Relaxed structures from a DFT study of interstitial Si in HfZrO4 (P-1)

They can include metastable forms and reference structures, such as a clean host or a free molecule. Learned potentials proposed many of the starting structures, and made any amorphous part.

A periodic cell (Hf12O48SiZr12), relaxed in r2SCAN:
73
Lattice="-6.0065 5.1987 -5.2178 -6.0416 -5.2094 -5.2139 -3.3502 0.0228 10.493" pbc="T T T"
O -8.552 -0.871 -7.009
Zr -10.276 0.216 -6.72
Hf -7.446 -2.431 -6.319
Hf -7.366 2.814 -6.317
O -9.109 1.761 -6.037
O -10.931 -1.288 -5.317
O -6.307 -3.991 -5.1
O -11.395 1.275 -5.078
O -6.355 1.294 -5.132
O -8.183 -1.759 -4.393
O -8.119 3.466 -4.404
Hf -9.864 -2.831 -4.1
Hf -9.827 2.389 -4.12
Zr -12.051 -0.23 -3.674
Zr -6.937 -0.241 -3.731
O -8.655 0.871 -3.427
O -10.459 -1.368 -2.694
O -5.325 -1.361 -2.746
O -5.341 3.839 -2.712
O -5.865 -3.85 -2.482
O -5.806 1.341 -2.513
O -10.943 1.357 -2.47
O -7.624 -0.872 -1.795
O -2.474 -0.848 -1.814
O -7.631 4.322 -1.751
O -12.711 -0.821 -1.719
Zr -9.348 0.223 -1.497
Zr -4.244 0.187 -1.517
Zr -14.464 0.214 -1.429
Hf -6.456 -2.379 -1.076
Hf -6.454 2.805 -1.063
O -8.135 -3.452 -0.783
O -8.165 1.727 -0.776
O -3.095 1.709 -0.791
O -4.877 -1.269 -0.096
O -10.016 -1.218 -0.073
O -10.509 1.299 0.133
O -5.397 1.265 0.135
O -7.181 -1.707 0.819
O -12.37 -1.743 0.869
O -7.174 3.436 0.856
Hf -8.872 -2.765 1.143
Hf -8.913 2.381 1.137
Zr -11.203 -0.2 1.533
Zr -0.933 -0.231 1.538
Zr -6.029 -0.192 1.561
O -7.769 -4.336 1.833
O -7.793 0.848 1.848
O -12.953 0.851 1.825
O -2.658 0.869 1.833
O -9.639 -1.348 2.512
O -4.464 -1.347 2.55
O -9.443 3.816 2.591
O -10.179 1.405 2.724
O -10.022 -3.822 2.809
O -4.957 1.353 2.788
O -6.803 -0.93 3.476
Zr -8.66 0.173 3.72
Zr -3.342 0.242 3.772
Hf -5.524 -2.427 4.18
Hf -5.521 2.851 4.187
O -7.272 1.827 4.42
O -7.292 -3.451 4.466
O -9.313 -1.384 5.137
O -3.925 -1.3 5.172
O -9.13 3.927 5.185
Si -6.818 -0.035 5.307
O -4.309 1.413 5.397
O -6.407 -1.745 6.09
Hf -8.098 2.444 6.336
Hf -8.13 -2.844 6.351
Zr -4.928 -0.134 6.82
O -6.832 0.912 7.038

A periodic cell (Hf24O96SiZr24, charge +2), relaxed in r2SCAN:
145
Lattice="4.2063 -10.4216 -5.2528 -4.2767 -10.3946 5.2606 -6.9153 -0.0147 -10.4522" pbc="T T T"
Zr -3.655 -10.693 -14.174
O -2.499 -8.959 -12.98
O -4.186 -6.105 -12.321
O -4.29 -11.219 -12.222
Zr -0.915 -10.211 -11.983
Hf -3.166 -12.798 -11.558
Hf -3.223 -7.668 -11.459
O -4.962 -13.711 -11.382
O -4.906 -8.681 -11.235
O -6.776 -17.061 -10.621
O -6.746 -11.702 -10.566
O -1.585 -11.698 -10.574
O -6.68 -6.502 -10.558
O -6.674 -1.333 -10.577
O -2.064 -9.156 -10.353
O -4.021 -17.188 -9.701
Si -5.146 -15.955 -9.562
O -3.912 -12.198 -9.629
O -3.911 -6.971 -9.621
Hf -5.69 -13.177 -9.458
Hf -5.73 -18.641 -9.411
Hf -0.479 -8.048 -9.387
Hf -5.587 -2.82 -9.374
Hf -5.653 -8.044 -9.337
Zr -7.971 -15.804 -8.99
Zr -7.878 -10.651 -8.938
Zr -2.722 -10.658 -8.933
Zr -7.84 -5.424 -8.918
Zr -2.707 -5.432 -8.939
Zr -2.41 -15.822 -8.846
O -4.303 -14.792 -8.669
O -4.457 -9.559 -8.666
O 0.687 -9.548 -8.68
O -4.427 -4.341 -8.651
O -5.998 -16.761 -8.278
O -6.277 -11.765 -7.977
O -1.13 -11.791 -7.96
O -1.132 -6.576 -7.998
O -6.232 -1.341 -7.955
O -6.249 -6.572 -7.923
O -6.653 -14.266 -7.744
O -1.583 -14.278 -7.709
O -6.765 -9.055 -7.721
O -1.619 -9.073 -7.742
O -6.729 -3.842 -7.706
O -3.386 -16.504 -7.046
O -8.581 -11.327 -7.024
O -3.431 -11.295 -7.013
O 1.703 -11.301 -7.042
O -8.558 -6.1 -6.998
O -3.419 -6.08 -7.017
Zr -5.164 -10.208 -6.75
Zr -0.035 -10.206 -6.76
Zr -5.138 -4.974 -6.74
Zr -5.132 -15.381 -6.639
Hf -2.271 -18.033 -6.288
Hf -7.384 -12.813 -6.316
Hf -2.239 -12.789 -6.3
Hf -7.356 -7.609 -6.34
Hf -2.25 -7.607 -6.331
O 1.145 -8.694 -6.05
O -4.002 -19.095 -6.018
O -9.08 -13.92 -6.006
O -3.958 -13.879 -6.032
O -9.065 -8.728 -5.972
O -3.976 -8.681 -6.042
O -3.95 -3.455 -6.039
O -5.869 -16.908 -5.394
O -0.683 -6.493 -5.364
O -0.709 -16.893 -5.333
O -5.823 -11.699 -5.342
O -0.685 -11.694 -5.339
O -5.818 -6.505 -5.289
O -6.286 -14.339 -5.09
O -1.162 -14.335 -5.123
O -6.308 -9.124 -5.104
O -1.169 -9.137 -5.126
O -6.248 -3.932 -5.088
O -1.164 -3.933 -5.117
O 2.109 -6.942 -4.475
O -3.052 -17.354 -4.423
O -8.141 -12.15 -4.412
O -3.006 -12.158 -4.416
O 2.117 -12.17 -4.422
O -2.987 -6.965 -4.419
O -2.97 -1.741 -4.421
Hf 0.395 -8.029 -4.157
Hf -4.73 -13.213 -4.113
Hf 0.383 -13.236 -4.127
Hf -4.685 -8.064 -4.141
Hf -4.664 -2.789 -4.14
Zr -1.845 -15.827 -3.718
Zr -6.938 -10.644 -3.695
Zr -1.818 -10.628 -3.712
Zr -1.798 -5.436 -3.718
O -3.594 -14.747 -3.441
O 1.561 -14.747 -3.448
O -3.558 -9.559 -3.433
O -8.669 -9.537 -3.394
O 1.573 -9.527 -3.434
O -3.548 -4.356 -3.43
O -0.281 -16.965 -2.748
O -5.371 -11.764 -2.714
O -0.234 -11.754 -2.727
O -5.236 -6.602 -2.673
O -0.191 -6.561 -2.736
O -0.759 -19.47 -2.504
O -5.89 -14.252 -2.481
O -0.784 -14.237 -2.534
O -5.863 -9.054 -2.484
O -0.735 -9.049 -2.505
O -0.696 -3.854 -2.492
O -2.581 -16.481 -1.801
O -7.68 -11.278 -1.768
O -2.556 -11.257 -1.799
O -2.477 -6.061 -1.773
Zr -4.312 -15.39 -1.513
Zr 0.816 -15.378 -1.516
Zr -4.272 -10.173 -1.497
Zr 0.83 -10.196 -1.53
Zr 0.881 -4.993 -1.513
Zr -4.178 -4.981 -1.448
Hf -1.44 -18.013 -1.137
Hf -6.503 -12.79 -1.069
Hf -1.425 -12.8 -1.117
Hf -1.346 -7.599 -1.077
Hf -1.328 -2.393 -1.09
O -3.155 -13.848 -0.82
O -3.081 -8.648 -0.797
O -3.04 -3.452 -0.777
O -4.947 -11.67 -0.093
O -0.33 -19.627 0.102
O -0.467 -14.272 0.07
O -5.394 -9.114 0.144
O -0.286 -9.137 0.117
O -0.229 -3.936 0.111
O -2.17 -12.122 0.794
O -2.094 -6.938 0.823
Hf -3.879 -13.196 1.09
Hf -3.823 -7.996 1.11
Zr -6.064 -10.607 1.55
O -2.7 -14.708 1.819
O -2.66 -9.512 1.829
O -4.483 -11.751 2.518
Zr -3.388 -10.217 3.707

A periodic cell (Hf24O96SiZr24, charge +4), relaxed in r2SCAN:
145
Lattice="4.2063 -10.4216 -5.2528 -4.2767 -10.3946 5.2606 -6.9153 -0.0147 -10.4522" pbc="T T T"
Zr -3.66 -10.679 -14.165
O -2.545 -9.112 -13.014
O -4.288 -6.094 -12.252
O -4.334 -11.319 -12.246
Zr -1.014 -10.315 -11.968
Hf -3.158 -7.625 -11.559
Hf -3.177 -12.834 -11.538
O -4.851 -8.701 -11.261
O -4.865 -13.901 -11.235
O -6.765 -16.92 -10.563
O -1.599 -11.724 -10.563
O -6.688 -11.728 -10.546
O -6.674 -6.496 -10.545
O -6.673 -1.3 -10.547
O -1.984 -9.161 -10.373
O -3.863 -6.978 -9.654
O -3.886 -12.196 -9.621
Hf -5.933 -18.447 -9.483
Hf -5.601 -8.034 -9.362
Hf -0.502 -7.985 -9.382
Hf -5.608 -2.838 -9.368
Hf -5.6 -13.259 -9.346
Zr -7.904 -15.84 -8.914
Zr -2.613 -15.749 -8.929
Zr -7.806 -10.668 -8.919
Zr -2.715 -10.651 -8.921
Zr -7.793 -5.428 -8.89
Zr -2.706 -5.433 -8.949
O 0.694 -9.505 -8.765
O -4.425 -4.34 -8.656
O -4.413 -14.832 -8.644
O -4.435 -9.554 -8.646
O -6.272 -17.029 -7.958
O -1.118 -11.781 -7.955
O -1.1 -6.563 -7.985
Si -3.657 -18.451 -7.908
O -6.244 -11.804 -7.931
O -6.228 -6.589 -7.915
O -6.215 -1.357 -7.937
O -1.609 -9.046 -7.751
O -6.723 -14.301 -7.7
O -1.635 -14.277 -7.731
O -6.747 -9.071 -7.71
O -6.724 -3.852 -7.706
O -3.469 -16.851 -7.166
O 1.7 -11.271 -7.057
O -8.547 -11.295 -6.99
O -3.423 -11.3 -7.005
O -3.407 -6.078 -7.02
O -8.512 -6.095 -6.887
Zr -0.047 -10.197 -6.772
Zr -5.207 -15.413 -6.734
Zr -5.145 -10.209 -6.735
Zr -5.131 -4.986 -6.746
O -4.045 -18.976 -6.295
Hf -7.397 -12.823 -6.306
Hf -2.25 -12.805 -6.294
Hf -7.37 -7.678 -6.306
Hf -2.233 -7.59 -6.321
O 1.11 -8.658 -6.082
Hf -1.961 -17.89 -6.046
O -3.93 -13.988 -6.01
O -9.109 -13.882 -5.991
O -9.148 -8.667 -5.976
O -3.972 -8.652 -6.014
O -3.945 -3.454 -6.035
O -5.828 -16.901 -5.341
O -5.813 -11.736 -5.323
O -0.699 -11.67 -5.331
O -5.881 -6.491 -5.276
O -0.677 -6.477 -5.345
O -0.547 -16.794 -5.212
O -6.297 -14.349 -5.107
O -1.161 -14.305 -5.106
O -6.288 -9.184 -5.119
O -1.193 -9.131 -5.11
O -6.241 -3.925 -5.103
O -1.139 -3.909 -5.119
O -3.009 -17.288 -4.448
O 2.121 -12.171 -4.426
O -8.171 -12.112 -4.403
O -3.034 -12.127 -4.411
O 2.149 -6.99 -4.438
O -2.995 -6.922 -4.413
O -2.987 -1.71 -4.439
Hf -4.691 -7.958 -4.164
Hf -4.722 -13.246 -4.129
Hf 0.409 -13.218 -4.129
Hf 0.399 -8.024 -4.145
O -8.066 -7.18 -4.13
Hf -4.668 -2.797 -4.131
Zr -6.914 -10.723 -3.739
Zr -1.824 -10.617 -3.714
Zr -1.767 -5.412 -3.701
Zr -1.792 -15.749 -3.619
O 1.577 -14.763 -3.418
O -3.544 -14.709 -3.387
O 1.545 -9.556 -3.444
O -3.494 -4.29 -3.41
O -3.708 -9.531 -3.343
O -8.673 -9.361 -3.337
O -0.244 -16.975 -2.674
O -0.265 -11.761 -2.729
O -5.376 -11.7 -2.701
O -0.195 -6.567 -2.726
O -6.29 -8.708 -2.606
O -5.235 -6.477 -2.621
O -0.748 -19.463 -2.521
O -0.718 -14.256 -2.473
O -5.867 -14.215 -2.487
O -0.758 -9.051 -2.494
O -0.69 -3.843 -2.493
O -2.577 -16.465 -1.777
O -7.695 -11.242 -1.796
O -2.464 -6.043 -1.75
O -2.499 -11.262 -1.737
Zr -4.304 -15.356 -1.483
Zr 0.876 -15.406 -1.505
Zr 0.843 -10.194 -1.512
Zr 0.877 -4.989 -1.505
Zr -4.158 -4.921 -1.495
Zr -4.145 -10.244 -1.438
Hf -1.459 -18.006 -1.124
Hf -6.515 -12.772 -1.055
Hf -1.324 -7.586 -1.065
Hf -1.32 -2.376 -1.084
Hf -1.338 -12.826 -1.04
O -3.083 -13.859 -0.778
O -3.08 -8.62 -0.761
O -3.043 -3.401 -0.784
O -4.932 -11.669 -0.073
O -0.41 -19.587 0.067
O -0.265 -14.35 0.136
O -5.37 -9.095 0.112
O -0.253 -9.142 0.12
O -0.246 -3.927 0.128
O -2.109 -12.15 0.835
O -2.03 -6.972 0.897
Hf -3.838 -13.211 1.119
Hf -3.721 -8.009 1.197
Zr -6.068 -10.61 1.563
O -2.676 -14.733 1.823
O -2.627 -9.56 1.828
O -4.472 -11.749 2.536
Zr -3.383 -10.223 3.714

A periodic cell (Hf24O96SiZr24), relaxed in r2SCAN:
145
Lattice="4.2063 -10.4216 -5.2528 -4.2767 -10.3946 5.2606 -6.9153 -0.0147 -10.4522" pbc="T T T"
Zr -3.617 -10.664 -14.205
O -2.459 -9.077 -12.997
O -4.315 -11.29 -12.265
O -4.304 -6.113 -12.263
Zr -0.9 -10.231 -11.987
Hf -3.16 -12.804 -11.55
Hf -3.133 -7.625 -11.563
O -4.886 -13.858 -11.262
O -4.847 -8.698 -11.257
O -1.578 -11.696 -10.593
O -6.687 -6.517 -10.555
O -6.75 -16.886 -10.547
O -6.712 -11.696 -10.543
O -2.043 -9.153 -10.366
O -3.883 -6.972 -9.656
O -3.912 -17.392 -9.611
O -3.903 -12.152 -9.649
Hf -5.7 -18.384 -9.407
Hf -5.622 -13.224 -9.357
Hf -5.607 -8.039 -9.353
Hf -0.482 -8.033 -9.396
Hf -5.688 -2.896 -9.359
Zr -7.878 -15.836 -8.919
Zr -2.723 -15.84 -8.943
Zr -7.853 -10.647 -8.908
Zr -2.714 -10.637 -8.933
Zr -7.841 -5.46 -8.907
Zr -2.706 -5.444 -8.945
O -4.463 -14.753 -8.663
O 0.665 -9.558 -8.701
O -4.444 -4.352 -8.66
O -4.45 -9.548 -8.635
O -6.282 -16.97 -7.955
O -1.134 -11.777 -7.973
O -1.106 -6.573 -7.981
O -6.221 -1.367 -7.967
O -6.262 -11.776 -7.914
O -6.238 -6.588 -7.934
O -6.758 -14.267 -7.705
O -1.631 -14.266 -7.734
O -6.767 -9.081 -7.673
O -1.613 -9.058 -7.745
O -6.745 -3.855 -7.715
O -8.641 -11.436 -7.06
O 1.676 -11.291 -7.051
O -3.437 -16.489 -7.013
O -3.429 -11.29 -7.012
O -3.409 -6.081 -7.026
O -8.499 -6.014 -6.958
Zr -0.04 -10.193 -6.759
Zr -5.163 -15.408 -6.735
Zr -5.154 -10.175 -6.699
Zr -5.139 -4.982 -6.73
Hf -2.271 -17.999 -6.299
Hf -7.349 -12.85 -6.298
Hf -2.264 -12.806 -6.314
Hf -7.365 -7.586 -6.277
Hf -2.217 -7.589 -6.333
O -3.999 -19.082 -6.055
O 1.142 -8.663 -6.061
O -9.168 -8.487 -6.099
O -9.098 -13.916 -5.968
O -3.98 -13.89 -6.03
O -3.9 -8.666 -6.035
O -3.947 -3.466 -6.033
O -0.696 -11.695 -5.35
O -5.847 -16.9 -5.336
O -0.703 -16.904 -5.331
O -5.75 -11.73 -5.293
O -0.647 -6.475 -5.35
O -5.79 -6.435 -5.307
O -1.195 -14.352 -5.112
O -6.309 -14.34 -5.092
O -1.152 -9.132 -5.112
O -6.117 -9.014 -5.064
O -6.278 -3.903 -5.099
O -1.131 -3.92 -5.117
Si -8.654 -10.531 -5.011
O -3.032 -17.364 -4.411
O -2.99 -12.17 -4.402
O 2.061 -12.158 -4.425
O -8.259 -12.142 -4.355
O -2.946 -6.913 -4.434
O 2.126 -6.941 -4.436
O -2.988 -1.745 -4.429
Hf -4.713 -13.243 -4.114
Hf 0.375 -13.238 -4.133
Hf -4.634 -7.963 -4.109
Hf 0.416 -8.022 -4.147
Hf -4.7 -2.82 -4.129
Zr -1.829 -15.843 -3.697
Zr -1.81 -10.636 -3.708
Zr -1.775 -5.408 -3.698
Zr -6.677 -10.546 -3.622
O -8.653 -9.57 -3.453
O -3.562 -14.76 -3.421
O 1.556 -14.752 -3.434
O -3.539 -9.542 -3.414
O 1.582 -9.533 -3.44
O -3.521 -4.321 -3.416
O -0.235 -16.96 -2.713
O -5.235 -11.822 -2.653
O -0.23 -11.769 -2.721
O -0.21 -6.561 -2.726
O -5.341 -6.535 -2.703
O -0.834 -19.425 -2.524
O -5.885 -14.268 -2.479
O -0.744 -14.259 -2.487
O -0.717 -9.048 -2.488
O -0.7 -3.858 -2.496
O -5.777 -9.006 -2.434
O -2.559 -16.478 -1.784
O -7.611 -11.256 -1.775
O -2.502 -11.263 -1.769
O -2.521 -6.084 -1.782
Zr -4.285 -15.382 -1.5
Zr 0.855 -15.382 -1.513
Zr -4.217 -10.185 -1.452
Zr 0.863 -10.187 -1.517
Zr -4.264 -4.99 -1.5
Zr 0.886 -4.992 -1.513
Hf -1.406 -17.999 -1.087
Hf -6.492 -12.792 -1.059
Hf -1.363 -12.796 -1.072
Hf -1.341 -7.588 -1.071
Hf -1.404 -2.413 -1.106
O -3.089 -13.866 -0.792
O -3.056 -8.656 -0.77
O -3.097 -3.478 -0.778
O -4.932 -11.674 -0.074
O 0.088 -1.388 -0.135
O -0.386 -19.515 0.105
O -0.276 -14.322 0.132
O -5.388 -9.12 0.142
O -0.259 -9.133 0.135
O -0.285 -3.981 0.11
O -2.132 -12.134 0.801
O -2.1 -6.952 0.844
Hf -3.842 -13.206 1.11
Hf -3.829 -8.017 1.134
Zr -6.085 -10.612 1.53
O -2.672 -14.714 1.831
O -2.679 -9.546 1.819
O -4.529 -11.765 2.506
Zr -3.492 -10.221 3.707

A periodic cell (Hf24O96SiZr24, charge +1, atomic moments summing to 0.7 μB), relaxed in r2SCAN:
145
Lattice="4.2063 -10.4216 -5.2528 -4.2767 -10.3946 5.2606 -6.9153 -0.0147 -10.4522" pbc="T T T"
Zr -3.653 -10.688 -14.172
O -2.505 -8.992 -12.97
O -4.201 -6.1 -12.294
O -4.291 -11.213 -12.223
Zr -0.92 -10.215 -11.971
Hf -3.182 -12.798 -11.554
Hf -3.212 -7.65 -11.479
O -4.974 -13.696 -11.402
O -4.897 -8.675 -11.238
O -6.719 -17.041 -10.591
O -6.749 -11.68 -10.572
O -1.592 -11.702 -10.572
O -6.682 -6.496 -10.565
O -6.676 -1.324 -10.574
O -2.064 -9.16 -10.347
O -4.064 -17.186 -9.701
Si -5.249 -15.941 -9.579
O -3.924 -12.213 -9.629
O -3.903 -6.972 -9.62
Hf -5.73 -13.242 -9.465
Hf -5.714 -18.639 -9.383
Hf -0.488 -8.047 -9.381
Hf -5.592 -2.819 -9.368
Hf -5.646 -8.036 -9.342
Zr -7.882 -15.769 -8.967
Zr -2.471 -15.822 -8.861
Zr -2.742 -10.672 -8.941
Zr -7.873 -10.648 -8.941
Zr -7.83 -5.428 -8.935
Zr -2.707 -5.431 -8.93
O -4.339 -14.806 -8.652
O -4.466 -9.562 -8.668
O 0.682 -9.55 -8.682
O -4.428 -4.337 -8.644
O -5.99 -16.829 -8.196
O -6.291 -11.775 -7.978
O -1.138 -11.787 -7.961
O -1.131 -6.574 -7.985
O -6.234 -1.344 -7.95
O -6.235 -6.567 -7.93
O -6.68 -14.262 -7.678
O -1.601 -14.276 -7.721
O -6.765 -9.05 -7.719
O -1.625 -9.07 -7.738
O -6.735 -3.845 -7.707
O -3.386 -16.493 -7.024
O -8.59 -11.326 -7.026
O -3.439 -11.29 -7.013
O 1.7 -11.295 -7.04
O -8.56 -6.129 -7.048
O -3.423 -6.077 -7.011
Zr -5.174 -10.206 -6.752
Zr -0.037 -10.197 -6.762
Zr -5.148 -4.974 -6.738
Zr -5.138 -15.382 -6.628
Hf -2.277 -18.026 -6.284
Hf -7.388 -12.803 -6.305
Hf -2.247 -12.787 -6.304
Hf -7.375 -7.606 -6.337
Hf -2.251 -7.604 -6.326
O 1.151 -8.681 -6.062
O -4.008 -19.089 -6.015
O -9.079 -13.91 -5.985
O -3.963 -13.871 -6.026
O -9.062 -8.739 -5.959
O -3.983 -8.676 -6.046
O -3.954 -3.455 -6.033
O -5.868 -16.907 -5.366
O -0.685 -6.484 -5.36
O -0.713 -16.886 -5.334
O -5.822 -11.694 -5.335
O -0.691 -11.685 -5.347
O -5.842 -6.504 -5.292
O -6.282 -14.335 -5.064
O -1.171 -14.332 -5.138
O -6.311 -9.126 -5.097
O -1.162 -9.125 -5.128
O -6.259 -3.932 -5.091
O -1.162 -3.926 -5.112
O 2.132 -6.942 -4.475
O -3.052 -17.356 -4.412
O 2.114 -12.164 -4.427
O -8.144 -12.142 -4.398
O -3.005 -12.149 -4.416
O -2.996 -6.955 -4.422
O -2.977 -1.739 -4.413
Hf 0.423 -8.007 -4.161
Hf -4.728 -13.21 -4.107
Hf 0.379 -13.23 -4.139
Hf -4.697 -8.052 -4.143
Hf -4.676 -2.792 -4.138
Zr -1.844 -15.822 -3.716
Zr -6.935 -10.643 -3.686
Zr -1.819 -10.611 -3.718
Zr -1.799 -5.429 -3.717
O 1.571 -14.737 -3.47
O -3.595 -14.749 -3.442
O -8.662 -9.542 -3.377
O -3.565 -9.544 -3.44
O 1.574 -9.525 -3.439
O -3.55 -4.348 -3.431
O -0.279 -16.962 -2.739
O -5.371 -11.761 -2.71
O -0.235 -11.739 -2.74
O -5.262 -6.591 -2.684
O -0.192 -6.549 -2.741
O -0.788 -14.22 -2.565
O -0.762 -19.463 -2.494
O -5.887 -14.249 -2.469
O -5.867 -9.047 -2.478
O -0.732 -9.038 -2.506
O -0.707 -3.851 -2.493
O -2.574 -16.469 -1.796
O -7.678 -11.277 -1.756
O -2.563 -11.23 -1.815
O -2.491 -6.062 -1.783
Zr -4.305 -15.38 -1.504
Zr 0.841 -15.372 -1.543
Zr -4.276 -10.164 -1.496
Zr 0.83 -10.186 -1.525
Zr -4.196 -4.976 -1.463
Zr 0.899 -4.979 -1.533
Hf -1.428 -17.992 -1.106
Hf -6.503 -12.788 -1.058
Hf -1.421 -12.779 -1.136
Hf -1.347 -7.589 -1.083
Hf -1.328 -2.392 -1.091
O -3.17 -13.818 -0.837
O -3.084 -8.644 -0.796
O -3.05 -3.447 -0.791
O -4.961 -11.653 -0.093
O -0.517 -14.214 0.031
O -0.327 -19.615 0.111
O -0.286 -9.121 0.117
O -0.228 -3.927 0.105
O -5.396 -9.104 0.152
O -2.187 -12.077 0.772
O -2.104 -6.927 0.803
Hf -3.862 -13.194 1.092
Hf -3.825 -7.992 1.114
Zr -6.064 -10.604 1.554
O -2.676 -14.653 1.84
O -2.656 -9.492 1.837
O -4.486 -11.748 2.521
Zr -3.391 -10.207 3.71

A periodic cell (Hf24O96SiZr24, charge +3, atomic moments summing to 0.7 μB), relaxed in r2SCAN:
145
Lattice="4.2063 -10.4216 -5.2528 -4.2767 -10.3946 5.2606 -6.9153 -0.0147 -10.4522" pbc="T T T"
Zr -3.635 -10.659 -14.164
O -2.534 -9.101 -12.985
O -4.328 -11.314 -12.237
O -4.333 -6.1 -12.238
Zr -0.994 -10.324 -11.971
Hf -3.162 -7.614 -11.562
Hf -3.177 -12.834 -11.535
O -4.853 -8.7 -11.254
O -4.871 -13.895 -11.234
O -1.593 -11.731 -10.561
O -6.763 -16.902 -10.549
O -6.692 -11.724 -10.542
O -6.685 -6.498 -10.535
O -6.666 -1.299 -10.537
O -1.983 -9.168 -10.365
O -3.885 -12.194 -9.617
O -3.863 -6.98 -9.648
Hf -5.856 -18.407 -9.407
Hf -5.601 -8.037 -9.357
Hf -0.498 -8.001 -9.385
Hf -5.599 -2.839 -9.361
Hf -5.603 -13.252 -9.34
Zr -7.919 -15.831 -8.914
Zr -2.624 -15.777 -8.929
Zr -7.815 -10.663 -8.911
Zr -2.708 -10.651 -8.92
Zr -7.798 -5.429 -8.884
Zr -2.701 -5.442 -8.944
O 0.698 -9.51 -8.741
O -4.423 -4.349 -8.652
O -4.421 -14.83 -8.647
O -4.427 -9.552 -8.643
O -6.365 -16.933 -7.95
O -1.116 -11.786 -7.951
O -1.097 -6.571 -7.984
Si -3.793 -18.459 -7.907
O -6.243 -11.79 -7.931
O -6.226 -6.587 -7.916
O -6.215 -1.362 -7.931
O -6.731 -14.271 -7.697
O -1.638 -14.283 -7.722
O -6.743 -9.071 -7.715
O -1.607 -9.053 -7.742
O -6.719 -3.853 -7.7
O -3.498 -16.837 -7.17
O -8.544 -11.286 -6.975
O -3.42 -11.305 -7.002
O 1.699 -11.275 -7.046
O -3.402 -6.083 -7.016
O -8.505 -6.078 -6.893
Zr -0.042 -10.196 -6.761
Zr -5.221 -15.412 -6.74
Zr -5.146 -10.211 -6.735
Zr -5.129 -4.99 -6.739
Hf -7.4 -12.818 -6.297
Hf -2.252 -12.811 -6.291
Hf -7.371 -7.67 -6.303
Hf -2.236 -7.595 -6.314
O -3.995 -19.03 -6.236
Hf -2.003 -17.914 -6.082
O 1.123 -8.668 -6.064
O -3.933 -13.986 -6.006
O -9.115 -13.879 -5.987
O -3.962 -8.663 -6.008
O -9.145 -8.646 -5.993
O -3.94 -3.468 -6.022
O -5.827 -16.912 -5.346
O -5.803 -11.744 -5.323
O -0.701 -11.674 -5.325
O -5.839 -6.487 -5.285
O -0.68 -6.484 -5.342
O -0.571 -16.816 -5.22
O -6.296 -14.36 -5.102
O -1.159 -14.313 -5.096
O -6.273 -9.191 -5.133
O -1.191 -9.136 -5.102
O -6.247 -3.931 -5.095
O -1.136 -3.92 -5.109
O -3.02 -17.291 -4.453
O -8.145 -12.152 -4.388
O 2.123 -12.159 -4.417
O -3.033 -12.133 -4.404
O 2.13 -6.975 -4.433
O -2.997 -6.935 -4.402
O -2.982 -1.724 -4.421
Hf -4.711 -7.964 -4.161
O -8.009 -7.174 -4.214
Hf -4.723 -13.252 -4.123
Hf 0.414 -13.218 -4.123
Hf 0.4 -8.026 -4.138
Hf -4.672 -2.808 -4.121
Zr -6.907 -10.721 -3.73
Zr -1.828 -10.621 -3.708
Zr -1.776 -5.42 -3.693
Zr -1.793 -15.771 -3.621
O 1.575 -14.762 -3.415
O -3.539 -14.715 -3.381
O 1.552 -9.55 -3.433
O -8.636 -9.51 -3.396
O -3.503 -4.302 -3.4
O -3.722 -9.538 -3.334
O -0.238 -16.978 -2.669
O -0.266 -11.762 -2.724
O -5.361 -11.717 -2.683
O -0.208 -6.569 -2.719
O -6.349 -8.693 -2.626
O -5.239 -6.488 -2.619
O -0.751 -19.463 -2.508
O -0.719 -14.261 -2.467
O -5.864 -14.229 -2.48
O -0.759 -9.056 -2.489
O -0.71 -3.84 -2.483
O -2.57 -16.48 -1.773
O -7.682 -11.273 -1.772
O -2.498 -11.265 -1.731
O -2.472 -6.048 -1.74
Zr -4.294 -15.368 -1.478
Zr 0.871 -15.41 -1.494
Zr 0.849 -10.195 -1.509
Zr 0.864 -4.985 -1.495
Zr -4.17 -4.93 -1.481
Zr -4.149 -10.255 -1.429
Hf -1.43 -18.013 -1.091
Hf -1.329 -7.59 -1.058
Hf -1.319 -2.372 -1.071
Hf -6.508 -12.786 -1.044
Hf -1.338 -12.83 -1.034
O -3.082 -13.866 -0.768
O -3.076 -8.633 -0.758
O -3.045 -3.405 -0.776
O -4.931 -11.677 -0.06
O -0.387 -19.575 0.099
O -0.27 -14.338 0.142
O -5.371 -9.104 0.11
O -0.255 -9.142 0.124
O -0.248 -3.925 0.139
O -2.112 -12.151 0.843
O -2.042 -6.972 0.9
Hf -3.845 -13.209 1.134
Hf -3.737 -8.012 1.193
Zr -6.066 -10.616 1.572
O -2.694 -14.718 1.845
O -2.637 -9.561 1.832
O -4.472 -11.747 2.549
Zr -3.376 -10.197 3.745
